Relaxed surfaces of LaBaPd2 (P21/m)

Miller indices refer to the conventional cell with roughly a = 7.7 Å, b = 4.7 Å, c = 6.2 Å, beta = 90.5°. A slab's termination, or an adsorbate's site, needn't be the most stable one. Unless it was free, the lattice is the bulk crystal's, which may come from another functional.

A (100) slab (4 Ba, 4 La and 8 Pd atoms), relaxed in r2SCAN:
16
Lattice="4.5228 0 0 0 6.2068 0 0 0 30.7092" pbc="T T F"
Pd 1.131 5.661 8.315
Ba 1.131 2.563 8.649
La 3.392 5.653 10.107
Pd 3.392 2.435 11.037
Pd 1.131 4.373 11.596
La 1.131 1.394 12.786
Ba 3.392 4.535 13.917
Pd 3.392 1.403 14.865
Pd 1.131 6.148 15.844
Ba 1.131 3.017 16.792
La 3.392 6.157 17.924
Pd 3.392 3.178 19.113
Pd 1.131 5.116 19.673
La 1.131 1.898 20.603
Ba 3.392 4.988 22.06
Pd 3.392 1.89 22.395

A (101) slab (6 Ba, 6 La and 12 Pd atoms), relaxed in r2SCAN:
24
Lattice="4.5228 0 0 0 9.7999 0 0 0 30.3847" pbc="T T F"
Ba 1.131 6.995 7.972
La 1.131 3.002 9.273
Pd 3.392 5.159 9.39
Pd 1.131 9.535 9.89
Pd 3.392 1.437 10.341
Pd 1.131 5.862 11.107
La 3.392 7.897 11.075
Ba 3.392 4.011 12.471
Ba 1.131 0.752 12.882
Pd 3.392 8.694 14.236
La 1.131 6.706 14.271
Pd 1.131 3.391 14.88
Pd 3.392 5.045 15.505
La 3.392 1.731 16.114
Pd 1.131 9.542 16.149
Ba 3.392 7.684 17.503
Ba 1.131 4.425 17.913
La 1.131 0.54 19.31
Pd 3.392 2.575 19.278
Pd 1.131 7 20.044
Pd 3.392 8.701 20.495
Pd 1.131 3.277 20.994
La 3.392 5.435 21.112
Ba 3.392 1.442 22.413

A (211) slab (8 Ba, 8 La and 16 Pd atoms), relaxed in r2SCAN:
32
Lattice="7.6799 0 0 -1.9907 10.6081 0 0 0 25.387" pbc="T T F"
Pd 1.262 2.483 8.117
La -1.701 10.541 8.202
Ba 3.989 5.06 8.277
Ba 4.064 0.883 8.366
Pd 0.657 8.607 8.834
Pd 5.57 7.759 9.016
Pd 6.468 3.016 9.211
La 0.076 5.675 9.414
Pd 6.441 0.474 10.503
La 3.049 8.319 10.608
Ba 1.441 2.482 11.23
Pd 2.677 5.43 11.272
Pd 5.643 6.107 11.319
Ba -0.659 9.038 11.586
Pd 3.915 0.493 11.873
La 5.223 3.299 11.919
La 0.517 5.776 13.468
Pd 1.826 8.583 13.514
Ba 6.399 0.038 13.801
Pd 0.098 2.969 14.068
Pd 3.064 3.646 14.115
Ba 4.3 6.594 14.157
La 2.692 0.757 14.779
Pd -0.7 8.602 14.884
La 5.665 3.401 15.973
Pd -0.727 6.06 16.176
Pd 0.171 1.317 16.371
Pd 5.083 0.469 16.553
Ba 1.677 8.192 17.021
Ba 1.752 4.016 17.11
La 5.451 9.143 17.185
Pd 4.479 6.593 17.27

A (102) slab (8 Ba, 8 La and 16 Pd atoms), relaxed in r2SCAN with the first 16 atoms held:
32
Lattice="4.5228 0 0 0 16.7244 0 0 0 25.7166" pbc="T T F"
Pd 1.131 6.947 10.843
Pd 1.131 3.077 10.966
Ba 1.131 14.365 11.127
La 1.131 10.268 11.251
La 3.392 4.992 11.523
Ba 3.392 0.895 11.647
Pd 3.392 12.183 11.808
Pd 3.392 8.313 11.931
Pd 1.131 16.295 13.786
Pd 1.131 12.425 13.909
Ba 1.131 6.988 14.07
La 1.131 2.891 14.194
La 3.392 14.34 14.465
Ba 3.392 10.243 14.589
Pd 3.392 4.806 14.751
Pd 3.392 0.936 14.874
Ba 1.131 4.681 8.121
Pd 1.131 14.371 8.065
La 1.131 0.761 8.271
Pd 1.131 10.629 8.417
La 3.392 12.561 8.502
Ba 3.392 8.3 8.673
Pd 3.392 2.708 9.05
Pd 3.392 15.767 9.018
Pd 1.131 5.176 16.667
Pd 1.131 8.841 16.698
Ba 1.131 16.307 17.043
La 1.131 12.047 17.214
Pd 3.392 13.978 17.3
La 3.392 7.123 17.445
Ba 3.392 3.202 17.596
Pd 3.392 10.237 17.651
